Relaxed structures from a DFT study of the N vacancy at the threading edge (a-type) dislocation in AlN (P63mc)

They can include metastable forms and reference structures, such as a clean host or a free molecule. Learned potentials proposed many of the starting structures, and made any amorphous part.

The defect in the dipole's cell (Al340N339, charge +1), relaxed in r2SCAN:
679
Lattice="26.4386 0 -0.0002 1.6211 26.9622 -0.0001 0 0 9.9566" pbc="T T T"
Al 23.684 18.694 0.234
N 9.006 9.061 1.817
N 18.878 0.222 1.9
N 22.146 0.164 1.899
N 25.424 0.217 1.899
N 2.314 0.378 1.897
N 15.57 0.39 1.898
N 5.651 0.56 1.898
N 12.252 0.575 1.898
N 8.956 0.653 1.899
N 20.541 2.837 1.894
N 23.775 2.826 1.893
N 0.598 2.902 1.895
N 17.292 2.931 1.895
N 3.914 3.063 1.896
N 13.993 3.101 1.897
N 7.28 3.279 1.899
N 10.638 3.305 1.9
N 18.991 5.542 1.891
N 22.172 5.484 1.889
N 25.359 5.506 1.89
N 2.14 5.612 1.894
N 15.783 5.673 1.896
N 5.43 5.822 1.901
N 12.498 5.89 1.904
N 8.99 6.245 1.927
N 20.664 8.204 1.881
N 23.728 8.175 1.881
N 26.785 8.246 1.88
N 17.626 8.324 1.882
N 3.352 8.422 1.877
N 14.647 8.512 1.877
N 6.237 8.712 1.855
N 11.786 8.789 1.852
N 22.213 10.885 1.873
N 25.202 10.908 1.873
N 19.241 10.999 1.876
N 1.716 11.076 1.874
N 16.307 11.198 1.877
N 4.617 11.34 1.87
N 13.404 11.423 1.868
N 7.506 11.611 1.854
N 10.502 11.64 1.853
N 23.704 13.561 1.864
N 20.766 13.657 1.87
N 26.632 13.717 1.871
N 17.863 13.89 1.877
N 3.086 13.996 1.875
N 14.943 14.094 1.874
N 6.01 14.226 1.868
N 9.006 14.317 1.866
N 12.006 14.27 1.868
N 22.272 16.257 1.855
N 25.132 16.302 1.858
N 19.425 16.572 1.876
N 1.542 16.652 1.877
N 16.495 16.773 1.877
N 4.486 16.867 1.875
N 13.531 16.926 1.875
N 7.489 16.982 1.874
N 10.518 17 1.874
N 21.18 19.236 1.865
N 26.245 19.282 1.871
N 18.184 19.429 1.88
N 2.825 19.489 1.881
N 5.89 19.618 1.882
N 15.151 19.57 1.882
N 8.984 19.675 1.881
N 12.079 19.658 1.882
N 23.755 21.677 1.917
N 20.27 21.945 1.903
N 27.243 21.981 1.904
N 16.974 22.141 1.896
N 4.112 22.175 1.895
N 7.349 22.29 1.891
N 10.554 22.323 1.89
N 13.752 22.271 1.891
N 22.106 24.462 1.908
N 25.415 24.47 1.907
N 18.767 24.648 1.901
N 2.335 24.664 1.9
N 5.659 24.842 1.896
N 15.461 24.834 1.897
N 8.939 24.948 1.895
N 12.194 24.946 1.895
Al 18.899 2.035 2.474
Al 22.154 1.977 2.474
Al 25.417 2.027 2.474
Al 2.285 2.177 2.474
Al 15.61 2.193 2.474
Al 5.627 2.365 2.474
Al 12.284 2.386 2.474
Al 8.962 2.471 2.474
Al 20.568 4.638 2.475
Al 23.769 4.626 2.475
Al 0.551 4.699 2.475
Al 17.358 4.731 2.475
Al 3.821 4.854 2.478
Al 14.1 4.897 2.477
Al 7.169 5.067 2.502
Al 10.736 5.107 2.492
Al 19.105 7.339 2.478
Al 22.187 7.279 2.477
Al 25.281 7.3 2.478
Al 1.916 7.404 2.48
Al 16.06 7.468 2.479
Al 4.924 7.591 2.482
Al 13.083 7.656 2.48
Al 7.769 7.904 2.483
Al 10.28 7.957 2.491
Al 20.695 9.992 2.478
Al 23.715 9.96 2.477
Al 26.728 10.034 2.477
Al 17.711 10.121 2.477
Al 3.253 10.217 2.475
Al 14.774 10.314 2.474
Al 6.154 10.493 2.469
Al 11.879 10.562 2.47
Al 9.013 10.761 2.468
Al 22.211 12.654 2.477
Al 25.209 12.678 2.477
Al 19.248 12.784 2.476
Al 1.721 12.861 2.475
Al 16.334 12.999 2.473
Al 4.622 13.13 2.472
Al 13.419 13.21 2.472
Al 7.531 13.364 2.473
Al 10.496 13.39 2.473
Al 23.714 15.298 2.483
Al 20.758 15.42 2.481
Al 26.658 15.483 2.481
Al 17.885 15.689 2.474
Al 3.09 15.79 2.474
Al 14.962 15.887 2.473
Al 6.021 16.001 2.475
Al 12.005 16.044 2.474
Al 9.009 16.088 2.474
Al 22.374 17.986 2.464
Al 25.039 18.038 2.462
Al 1.42 18.442 2.473
Al 19.573 18.364 2.468
Al 16.61 18.566 2.473
Al 4.404 18.65 2.474
Al 13.587 18.71 2.473
Al 7.456 18.763 2.473
Al 10.527 18.781 2.473
Al 21.835 20.961 2.474
Al 25.663 21.013 2.472
Al 18.532 21.199 2.47
Al 2.538 21.258 2.472
Al 5.769 21.399 2.472
Al 12.136 21.443 2.472
Al 15.316 21.353 2.471
Al 8.961 21.46 2.472
Al 23.759 23.579 2.462
Al 20.382 23.747 2.473
Al 27.147 23.779 2.473
Al 17.064 23.934 2.473
Al 4.043 23.964 2.473
Al 7.323 24.081 2.473
Al 10.565 24.116 2.473
Al 13.799 24.064 2.473
Al 22.125 26.299 2.473
Al 25.41 26.305 2.473
Al 2.304 26.466 2.474
Al 18.809 26.455 2.474
Al 5.638 26.64 2.473
Al 15.495 26.637 2.473
Al 8.94 26.75 2.472
Al 12.209 26.75 2.472
N 7.735 7.823 4.339
N 10.309 7.856 4.34
N 9.016 10.731 4.326
N 7.542 13.344 4.35
N 10.491 13.37 4.349
N 22.301 17.981 4.31
N 25.098 18.051 4.315
N 22.155 1.995 4.384
N 18.899 2.054 4.385
N 25.419 2.051 4.384
N 2.287 2.206 4.385
N 15.609 2.216 4.386
N 5.632 2.394 4.389
N 12.282 2.409 4.39
N 8.963 2.494 4.39
N 20.57 4.65 4.379
N 23.768 4.64 4.378
N 0.548 4.717 4.379
N 17.364 4.744 4.38
N 3.818 4.877 4.384
N 14.107 4.914 4.385
N 7.193 5.106 4.39
N 10.729 5.132 4.392
N 19.112 7.336 4.37
N 22.188 7.282 4.37
N 25.276 7.303 4.369
N 1.902 7.4 4.367
N 16.078 7.456 4.368
N 4.894 7.57 4.36
N 13.118 7.627 4.361
N 20.693 9.986 4.365
N 23.716 9.958 4.365
N 26.732 10.028 4.364
N 17.708 10.106 4.365
N 3.259 10.201 4.363
N 14.772 10.292 4.364
N 6.16 10.467 4.352
N 11.878 10.53 4.351
N 22.211 12.652 4.361
N 25.215 12.676 4.361
N 1.735 12.847 4.362
N 19.238 12.768 4.362
N 16.323 12.976 4.364
N 4.637 13.109 4.36
N 13.409 13.188 4.36
N 23.717 15.312 4.356
N 20.751 15.406 4.358
N 26.665 15.476 4.36
N 17.875 15.664 4.363
N 3.101 15.769 4.363
N 14.954 15.868 4.365
N 6.03 15.987 4.361
N 11.999 16.031 4.361
N 9.01 16.077 4.359
N 19.542 18.339 4.352
N 1.442 18.426 4.36
N 4.409 18.643 4.369
N 16.604 18.552 4.369
N 13.586 18.705 4.37
N 7.456 18.761 4.369
N 10.526 18.78 4.369
N 21.908 20.913 4.422
N 25.615 20.995 4.415
N 18.565 21.199 4.397
N 2.515 21.267 4.393
N 5.759 21.411 4.383
N 15.33 21.36 4.385
N 8.959 21.471 4.379
N 12.14 21.452 4.379
N 23.764 23.612 4.386
N 20.395 23.758 4.393
N 27.141 23.802 4.391
N 4.039 23.989 4.387
N 17.07 23.952 4.388
N 7.323 24.103 4.384
N 10.566 24.133 4.382
N 13.802 24.082 4.384
N 22.123 26.32 4.39
N 25.415 26.331 4.389
N 2.306 26.495 4.387
N 18.809 26.476 4.388
N 5.641 26.669 4.387
N 15.493 26.66 4.387
N 8.942 26.774 4.386
N 12.209 26.772 4.386
Al 5.423 5.832 4.938
Al 12.515 5.896 4.935
Al 9.001 6.302 4.86
Al 9.01 9.001 4.938
Al 22.147 0.197 4.964
Al 18.871 0.256 4.962
Al 25.434 0.256 4.962
Al 2.322 0.415 4.962
Al 15.564 0.42 4.962
Al 5.656 0.59 4.96
Al 12.248 0.6 4.96
Al 8.957 0.676 4.959
Al 0.602 2.931 4.96
Al 20.54 2.859 4.961
Al 23.777 2.851 4.961
Al 17.29 2.955 4.96
Al 3.917 3.093 4.958
Al 13.993 3.126 4.957
Al 7.283 3.311 4.951
Al 10.637 3.329 4.951
Al 22.173 5.496 4.96
Al 25.356 5.519 4.959
Al 2.133 5.626 4.955
Al 18.995 5.552 4.959
Al 15.794 5.681 4.953
Al 20.664 8.2 4.963
Al 23.727 8.174 4.963
Al 26.784 8.242 4.963
Al 17.629 8.313 4.962
Al 3.349 8.408 4.962
Al 14.653 8.493 4.961
Al 6.242 8.679 4.952
Al 11.781 8.748 4.952
Al 22.21 10.874 4.967
Al 25.208 10.897 4.967
Al 19.231 10.981 4.965
Al 1.73 11.057 4.964
Al 16.296 11.173 4.962
Al 4.635 11.314 4.96
Al 13.392 11.396 4.96
Al 7.523 11.58 4.957
Al 10.494 11.609 4.957
Al 20.752 13.632 4.968
Al 23.707 13.551 4.973
Al 26.651 13.694 4.968
Al 17.843 13.86 4.963
Al 3.111 13.968 4.963
Al 14.926 14.068 4.963
Al 6.03 14.202 4.962
Al 11.994 14.248 4.962
Al 9.01 14.3 4.96
Al 22.254 16.238 4.977
Al 25.15 16.291 4.978
Al 19.397 16.538 4.965
Al 1.573 16.623 4.967
Al 16.479 16.749 4.966
Al 4.504 16.847 4.966
Al 13.521 16.909 4.965
Al 7.496 16.971 4.964
Al 10.516 16.99 4.964
Al 21.07 19.189 4.981
Al 26.335 19.258 4.982
Al 18.162 19.41 4.971
Al 2.846 19.479 4.972
Al 5.897 19.617 4.968
Al 15.145 19.563 4.968
Al 8.986 19.677 4.965
Al 12.077 19.657 4.966
Al 23.79 21.823 5.009
Al 20.272 21.973 4.995
Al 27.255 22.022 4.986
Al 4.116 22.199 4.971
Al 16.974 22.159 4.972
Al 7.351 22.308 4.966
Al 10.554 22.337 4.964
Al 13.752 22.285 4.966
Al 22.099 24.51 4.966
Al 25.43 24.526 4.966
Al 2.345 24.703 4.967
Al 18.761 24.679 4.968
Al 5.666 24.872 4.965
Al 15.456 24.859 4.965
Al 8.942 24.971 4.963
Al 12.192 24.967 4.963
Al 23.676 18.8 5.099
N 6.237 8.711 6.833
N 11.785 8.789 6.83
N 9.006 9.061 6.796
N 4.618 11.339 6.848
N 13.404 11.422 6.846
N 7.507 11.611 6.833
N 10.502 11.639 6.832
N 23.704 13.581 6.845
N 20.764 13.659 6.847
N 26.632 13.724 6.848
N 6.012 14.224 6.847
N 9.006 14.317 6.844
N 12.005 14.269 6.846
N 22.259 16.288 6.84
N 25.137 16.347 6.845
N 18.876 0.228 6.878
N 22.147 0.171 6.877
N 25.427 0.225 6.877
N 2.315 0.38 6.876
N 15.571 0.389 6.876
N 5.651 0.56 6.876
N 12.252 0.575 6.877
N 8.956 0.653 6.877
N 20.54 2.839 6.872
N 23.776 2.829 6.872
N 0.599 2.904 6.873
N 17.291 2.933 6.873
N 3.914 3.064 6.874
N 13.994 3.101 6.875
N 7.28 3.279 6.877
N 10.638 3.305 6.878
N 18.991 5.543 6.869
N 22.172 5.486 6.867
N 25.359 5.508 6.868
N 2.14 5.613 6.872
N 15.783 5.673 6.874
N 5.43 5.822 6.879
N 12.498 5.889 6.882
N 8.99 6.245 6.906
N 20.664 8.206 6.86
N 23.728 8.178 6.859
N 26.785 8.249 6.859
N 17.626 8.324 6.86
N 3.352 8.423 6.855
N 14.646 8.512 6.855
N 22.213 10.89 6.852
N 25.201 10.915 6.852
N 19.24 11 6.854
N 1.716 11.078 6.852
N 16.306 11.196 6.855
N 17.858 13.885 6.855
N 3.09 13.993 6.853
N 14.941 14.092 6.852
N 1.561 16.647 6.856
N 19.401 16.562 6.854
N 16.484 16.77 6.856
N 4.494 16.865 6.854
N 13.527 16.925 6.853
N 7.491 16.982 6.852
N 10.518 17 6.852
N 23.668 19.02 6.853
N 21.028 19.212 6.855
N 26.365 19.279 6.859
N 18.134 19.427 6.857
N 2.863 19.49 6.858
N 5.903 19.619 6.859
N 15.134 19.571 6.859
N 8.987 19.676 6.859
N 12.075 19.658 6.859
N 23.783 21.8 6.905
N 20.295 21.935 6.894
N 27.241 21.987 6.888
N 16.977 22.141 6.877
N 4.113 22.178 6.874
N 7.35 22.292 6.869
N 10.554 22.324 6.868
N 13.752 22.272 6.87
N 22.107 24.483 6.885
N 25.422 24.496 6.885
N 18.772 24.645 6.881
N 2.335 24.667 6.879
N 5.66 24.843 6.875
N 15.462 24.834 6.876
N 8.94 24.949 6.873
N 12.194 24.946 6.873
Al 6.155 10.492 7.448
Al 11.879 10.561 7.449
Al 9.013 10.761 7.446
Al 21.933 20.871 7.403
Al 25.626 20.981 7.424
Al 18.547 21.189 7.441
Al 2.534 21.255 7.446
Al 5.77 21.4 7.449
Al 12.136 21.444 7.45
Al 15.317 21.353 7.448
Al 8.961 21.461 7.45
Al 18.898 2.038 7.452
Al 22.154 1.981 7.452
Al 25.418 2.032 7.452
Al 2.286 2.178 7.453
Al 15.61 2.193 7.452
Al 5.627 2.365 7.453
Al 12.285 2.385 7.452
Al 8.962 2.471 7.452
Al 20.568 4.639 7.453
Al 23.769 4.628 7.453
Al 0.551 4.701 7.454
Al 17.358 4.732 7.454
Al 3.821 4.854 7.456
Al 14.1 4.897 7.455
Al 7.169 5.067 7.48
Al 10.736 5.106 7.471
Al 19.105 7.34 7.456
Al 22.188 7.281 7.455
Al 25.281 7.302 7.456
Al 1.915 7.405 7.458
Al 16.06 7.468 7.458
Al 4.924 7.591 7.46
Al 13.083 7.656 7.459
Al 7.769 7.904 7.462
Al 10.28 7.957 7.469
Al 20.696 9.995 7.455
Al 23.715 9.963 7.455
Al 26.727 10.038 7.455
Al 17.711 10.121 7.455
Al 3.253 10.218 7.453
Al 14.773 10.313 7.452
Al 22.213 12.663 7.454
Al 25.207 12.688 7.454
Al 19.247 12.784 7.454
Al 1.72 12.864 7.452
Al 16.331 12.996 7.452
Al 4.623 13.128 7.45
Al 13.418 13.209 7.45
Al 7.532 13.363 7.451
Al 10.495 13.389 7.451
Al 23.713 15.334 7.452
Al 20.754 15.426 7.451
Al 26.655 15.496 7.45
Al 17.873 15.681 7.454
Al 3.098 15.784 7.454
Al 14.956 15.884 7.452
Al 6.026 15.999 7.453
Al 12.003 16.043 7.452
Al 9.01 16.087 7.452
Al 22.3 18.031 7.47
Al 25.087 18.104 7.473
Al 1.469 18.438 7.458
Al 19.507 18.353 7.457
Al 4.424 18.65 7.454
Al 16.584 18.564 7.454
Al 13.578 18.71 7.452
Al 7.462 18.763 7.452
Al 10.526 18.781 7.451
Al 23.765 23.618 7.456
Al 20.397 23.737 7.451
Al 27.143 23.782 7.452
Al 17.068 23.932 7.451
Al 4.042 23.965 7.452
Al 7.323 24.082 7.451
Al 10.565 24.116 7.451
Al 13.8 24.065 7.451
Al 22.122 26.309 7.451
Al 25.415 26.317 7.452
Al 2.305 26.468 7.452
Al 18.811 26.454 7.452
Al 5.638 26.641 7.451
Al 15.495 26.636 7.451
Al 8.94 26.751 7.451
Al 12.209 26.75 7.451
N 19.112 7.336 9.348
N 22.188 7.281 9.348
N 25.276 7.302 9.348
N 1.903 7.399 9.345
N 16.077 7.456 9.346
N 4.895 7.569 9.339
N 13.118 7.627 9.339
N 7.736 7.823 9.317
N 10.309 7.856 9.319
N 20.692 9.985 9.343
N 23.716 9.957 9.343
N 26.733 10.026 9.342
N 17.707 10.104 9.344
N 3.261 10.2 9.341
N 14.772 10.292 9.342
N 6.16 10.467 9.331
N 11.878 10.53 9.329
N 9.016 10.731 9.304
N 22.209 12.648 9.338
N 25.217 12.671 9.338
N 1.739 12.842 9.34
N 19.235 12.764 9.34
N 16.322 12.976 9.344
N 4.638 13.109 9.339
N 13.409 13.188 9.338
N 7.542 13.344 9.328
N 10.491 13.37 9.328
N 23.717 15.3 9.327
N 20.742 15.395 9.33
N 26.676 15.463 9.332
N 17.875 15.665 9.345
N 3.103 15.769 9.344
N 14.954 15.868 9.344
N 6.031 15.987 9.34
N 11.999 16.031 9.34
N 9.011 16.077 9.338
N 22.297 17.957 9.338
N 25.111 18.025 9.344
N 7.456 18.761 9.349
N 10.527 18.78 9.348
N 22.155 1.995 9.363
N 18.898 2.054 9.364
N 25.419 2.051 9.363
N 2.287 2.206 9.363
N 15.609 2.216 9.364
N 5.632 2.394 9.367
N 12.282 2.409 9.368
N 8.963 2.494 9.368
N 20.57 4.649 9.357
N 23.768 4.64 9.357
N 0.548 4.717 9.358
N 17.363 4.744 9.359
N 3.818 4.877 9.362
N 14.107 4.914 9.363
N 7.193 5.106 9.369
N 10.729 5.132 9.37
N 19.543 18.341 9.351
N 1.446 18.426 9.352
N 4.411 18.644 9.351
N 16.604 18.553 9.353
N 13.586 18.705 9.35
N 21.918 20.911 9.374
N 25.616 20.993 9.378
N 18.566 21.198 9.371
N 2.515 21.266 9.37
N 5.76 21.411 9.361
N 15.33 21.36 9.362
N 8.959 21.471 9.357
N 12.14 21.452 9.357
N 23.763 23.608 9.39
N 20.396 23.762 9.372
N 27.14 23.804 9.371
N 4.039 23.989 9.366
N 17.07 23.953 9.366
N 7.323 24.103 9.362
N 10.566 24.134 9.361
N 13.802 24.082 9.363
N 22.123 26.319 9.371
N 25.414 26.329 9.371
N 2.306 26.495 9.366
N 18.809 26.477 9.366
N 5.641 26.669 9.365
N 15.493 26.66 9.366
N 8.942 26.774 9.364
N 12.209 26.772 9.364
Al 9.002 6.302 9.838
Al 22.147 0.196 9.941
Al 18.871 0.255 9.941
Al 25.433 0.255 9.941
Al 2.322 0.414 9.94
Al 15.564 0.42 9.94
Al 5.656 0.59 9.939
Al 12.248 0.6 9.938
Al 8.957 0.676 9.937
Al 0.602 2.93 9.938
Al 20.54 2.859 9.94
Al 23.777 2.85 9.94
Al 17.29 2.955 9.938
Al 3.917 3.093 9.936
Al 13.993 3.126 9.935
Al 7.283 3.311 9.929
Al 10.637 3.329 9.929
Al 22.172 5.495 9.939
Al 25.356 5.519 9.937
Al 2.133 5.625 9.933
Al 18.995 5.551 9.937
Al 15.794 5.681 9.932
Al 5.423 5.832 9.917
Al 12.515 5.896 9.914
Al 20.663 8.199 9.941
Al 23.727 8.172 9.941
Al 26.785 8.241 9.941
Al 17.628 8.313 9.941
Al 3.35 8.407 9.941
Al 14.653 8.492 9.94
Al 6.243 8.679 9.93
Al 11.781 8.748 9.931
Al 9.01 9.001 9.916
Al 22.21 10.871 9.944
Al 25.209 10.894 9.944
Al 19.23 10.978 9.943
Al 1.731 11.054 9.942
Al 16.296 11.173 9.941
Al 4.635 11.314 9.938
Al 13.392 11.396 9.938
Al 7.523 11.58 9.935
Al 10.494 11.609 9.936
Al 23.708 13.542 9.945
Al 20.749 13.625 9.945
Al 26.655 13.687 9.944
Al 17.843 13.86 9.941
Al 3.112 13.967 9.941
Al 14.926 14.068 9.941
Al 6.031 14.202 9.94
Al 11.994 14.248 9.94
Al 9.01 14.3 9.938
Al 22.248 16.21 9.946
Al 25.159 16.26 9.944
Al 19.401 16.537 9.943
Al 1.571 16.622 9.944
Al 16.48 16.749 9.945
Al 4.504 16.847 9.945
Al 13.521 16.909 9.944
Al 7.496 16.971 9.943
Al 10.517 16.99 9.943
Al 21.094 19.206 9.926
Al 26.324 19.267 9.935
Al 18.165 19.414 9.949
Al 5.897 19.618 9.947
Al 15.145 19.564 9.948
Al 8.986 19.677 9.945
Al 12.078 19.657 9.945
Al 23.771 21.78 9.939
Al 20.276 21.971 9.938
Al 27.249 22.017 9.944
Al 4.115 22.199 9.945
Al 16.975 22.159 9.944
Al 7.351 22.308 9.943
Al 10.554 22.337 9.943
Al 13.752 22.284 9.943
Al 22.099 24.508 9.944
Al 25.428 24.52 9.945
Al 2.344 24.702 9.944
Al 18.761 24.679 9.943
Al 5.666 24.872 9.943
Al 15.456 24.859 9.942
Al 8.942 24.971 9.941
Al 12.192 24.967 9.941
Al 2.846 19.482 9.95
